Relaxed structures from a DFT study of Zn at the (10-12)[1-210] symmetric tilt grain boundary in hcp Ru

They can include metastable forms and reference structures, such as a clean host or a free molecule. Learned potentials proposed many of the starting structures, and made any amorphous part.

A bicrystal and its third vector (Ru127Zn), relaxed in r2SCAN:
128
Lattice="5.4082 6.3328 0 -5.4082 6.3328 0 0 0 25.3574" pbc="T T T"
Ru 0.001 1.256 0
Ru -2.703 3.848 0
Ru 0.002 3.846 0
Ru 2.705 3.845 0
Ru -2.703 7.587 0
Ru 0.001 7.588 0
Ru 2.705 7.59 0
Ru 0 10.179 0
Ru -4.055 5.698 1.309
Ru -1.351 5.698 1.309
Ru 1.352 5.697 1.308
Ru 4.058 5.697 1.308
Ru -1.351 2.964 1.95
Ru 1.352 2.965 1.953
Ru -1.35 9.298 1.953
Ru 1.354 9.297 1.95
Ru 0.001 0.966 2.921
Ru -2.703 7.301 2.923
Ru 0.001 7.299 2.921
Ru 2.705 7.301 2.921
Ru -2.703 4.72 3.444
Ru 0.001 4.721 3.443
Ru 2.705 4.721 3.445
Ru 0.001 11.053 3.443
Ru -1.351 2.733 4.529
Ru 1.354 2.732 4.532
Ru -1.352 9.064 4.533
Ru 1.352 9.066 4.529
Ru -4.056 6.474 5.025
Ru -1.35 6.474 5.024
Ru 1.354 6.477 5.021
Ru 4.056 6.477 5.021
Ru -2.703 4.464 6.071
Ru 0.002 4.462 6.075
Ru 2.705 4.455 6.085
Ru 0 10.795 6.075
Ru 0 1.863 6.618
Ru -2.703 8.192 6.628
Ru 0.003 8.196 6.618
Ru 2.705 8.188 6.622
Ru -4.059 6.184 7.662
Ru -1.346 6.184 7.661
Ru 1.352 6.18 7.671
Ru 4.059 6.18 7.671
Ru -1.348 3.59 8.155
Ru 1.352 3.594 8.165
Ru -1.348 9.928 8.165
Ru 1.352 9.923 8.155
Ru 2.706 7.931 9.24
Ru 0.006 1.597 9.254
Ru -2.702 7.943 9.271
Ru -0.003 7.93 9.254
Ru 2.705 5.345 9.783
Ru -2.702 5.367 9.767
Ru -0.001 5.358 9.781
Ru 0.003 11.691 9.782
Ru -1.36 3.37 10.725
Ru 1.361 3.36 10.74
Ru -1.359 9.692 10.741
Ru 1.363 9.703 10.725
Ru -4.064 6.955 11.357
Ru -1.341 6.954 11.358
Ru 1.356 6.973 11.37
Ru 4.056 6.972 11.37
Ru -0.048 2.481 12.679
Ru -2.702 5.071 12.675
Ru 0.019 5.065 12.68
Ru 2.706 5.079 12.676
Zn -2.703 8.738 12.679
Ru 0.051 8.814 12.68
Ru 2.706 8.813 12.679
Ru -0.016 11.398 12.677
Ru -4.064 6.952 13.999
Ru -1.341 6.953 14
Ru 1.356 6.971 13.986
Ru 4.055 6.971 13.986
Ru -1.36 3.371 14.632
Ru 1.362 3.362 14.616
Ru -1.358 9.695 14.617
Ru 1.364 9.704 14.632
Ru 2.706 5.346 15.577
Ru -2.703 5.367 15.593
Ru 0 5.359 15.577
Ru 0.004 11.691 15.578
Ru 0.006 1.598 16.102
Ru -2.703 7.943 16.085
Ru -0.003 7.931 16.102
Ru 2.706 7.932 16.115
Ru -1.349 3.59 17.203
Ru 1.351 3.594 17.192
Ru -1.349 9.926 17.192
Ru 1.351 9.922 17.202
Ru -4.059 6.186 17.696
Ru -1.346 6.186 17.696
Ru 1.353 6.182 17.687
Ru 4.059 6.182 17.687
Ru 0 1.863 18.74
Ru -2.703 8.192 18.731
Ru 0.003 8.196 18.74
Ru 2.706 8.188 18.737
Ru -2.703 4.465 19.285
Ru 0.002 4.463 19.281
Ru 2.706 4.456 19.271
Ru 0 10.795 19.281
Ru -4.056 6.473 20.333
Ru -1.35 6.473 20.333
Ru 1.354 6.476 20.336
Ru 4.057 6.476 20.336
Ru -1.35 2.734 20.828
Ru 1.355 2.732 20.825
Ru -1.351 9.065 20.825
Ru 1.354 9.067 20.829
Ru -2.703 4.72 21.914
Ru 0.002 4.721 21.915
Ru 2.705 4.72 21.914
Ru 0.001 11.053 21.915
Ru 0.001 0.967 22.435
Ru -2.703 7.301 22.433
Ru 0.001 7.299 22.434
Ru 2.705 7.3 22.435
Ru -1.351 2.964 23.407
Ru 1.352 2.965 23.404
Ru -1.35 9.298 23.404
Ru 1.354 9.297 23.407
Ru -4.055 5.698 24.048
Ru -1.351 5.698 24.048
Ru 1.352 5.697 24.049
Ru 4.058 5.697 24.049

A bicrystal and its third vector (Ru63Zn), relaxed in r2SCAN:
64
Lattice="5.4082 0 0 2.7041 6.3328 0.0001 0 0.0002 25.3296" pbc="T T T"
Ru 2.706 1.263 0
Ru 5.41 1.26 0.002
Ru 2.705 3.847 0
Ru 5.411 3.85 0
Ru 4.057 5.702 1.308
Ru 6.763 5.702 1.308
Ru 1.353 2.97 1.953
Ru 4.059 2.971 1.952
Ru 2.706 0.97 2.925
Ru 5.41 0.968 2.921
Ru 2.706 4.72 3.449
Ru 5.41 4.726 3.447
Ru 1.354 2.733 4.53
Ru 4.058 2.733 4.53
Ru 1.356 0.146 5.024
Ru 4.056 0.146 5.024
Ru 2.706 4.467 6.073
Ru 5.41 4.457 6.085
Ru 2.706 1.858 6.629
Ru 5.41 1.868 6.621
Ru 4.066 6.186 7.664
Ru 6.755 6.186 7.664
Ru 4.057 3.597 8.161
Ru 6.763 3.597 8.161
Ru 2.706 1.602 9.249
Ru 5.41 1.596 9.267
Ru 2.706 5.357 9.757
Ru 5.411 5.363 9.812
Ru 4.077 3.369 10.731
Ru 6.744 3.369 10.73
Ru 1.352 0.632 11.346
Ru 4.061 0.632 11.346
Zn 5.411 2.414 12.666
Ru 2.708 2.485 12.666
Ru 2.706 5.063 12.666
Ru 5.41 5.088 12.659
Ru 1.352 0.632 13.984
Ru 4.061 0.631 13.984
Ru 4.077 3.373 14.6
Ru 6.744 3.372 14.6
Ru 5.411 5.367 15.521
Ru 2.706 5.359 15.573
Ru 2.706 1.605 16.08
Ru 5.41 1.599 16.063
Ru 4.058 3.6 17.17
Ru 6.763 3.6 17.17
Ru 4.066 6.189 17.667
Ru 6.755 6.189 17.667
Ru 2.706 1.861 18.702
Ru 5.41 1.87 18.709
Ru 5.41 4.46 19.245
Ru 2.706 4.47 19.257
Ru 1.356 0.149 20.308
Ru 4.056 0.15 20.308
Ru 1.354 2.736 20.8
Ru 4.058 2.736 20.8
Ru 2.706 4.722 21.881
Ru 5.41 4.728 21.883
Ru 2.706 0.972 22.407
Ru 5.41 0.969 22.409
Ru 1.353 2.971 23.377
Ru 4.059 2.972 23.378
Ru 4.057 5.705 24.023
Ru 6.764 5.705 24.023

A bicrystal and its third vector (Ru31Zn), relaxed in r2SCAN:
32
Lattice="2.7041 0 0 0 6.3328 -0.0003 0.0002 -0.0012 25.2671" pbc="T T T"
Ru 0 1.262 0
Ru 0 3.85 0.002
Ru 1.352 5.706 1.307
Ru 1.352 2.971 1.952
Ru 0 0.967 2.925
Ru 0 4.721 3.453
Ru 1.352 2.736 4.527
Ru 1.352 0.15 5.021
Ru 0 4.458 6.085
Ru 0 1.861 6.629
Ru 1.352 6.185 7.663
Ru 1.352 3.601 8.157
Ru 0 1.596 9.27
Ru 0 5.358 9.796
Ru 1.352 3.372 10.71
Ru 1.352 0.624 11.316
Zn 0 2.401 12.635
Ru 0 5.04 12.633
Ru 1.352 0.625 13.953
Ru 1.352 3.375 14.559
Ru 0 5.36 15.473
Ru 0 1.598 15.998
Ru 1.352 3.603 17.111
Ru 1.352 6.187 17.607
Ru 0 1.863 18.639
Ru 0 4.462 19.184
Ru 1.352 0.154 20.249
Ru 1.352 2.737 20.741
Ru 0 4.722 21.813
Ru 0 0.97 22.346
Ru 1.352 2.973 23.316
Ru 1.352 5.705 23.96
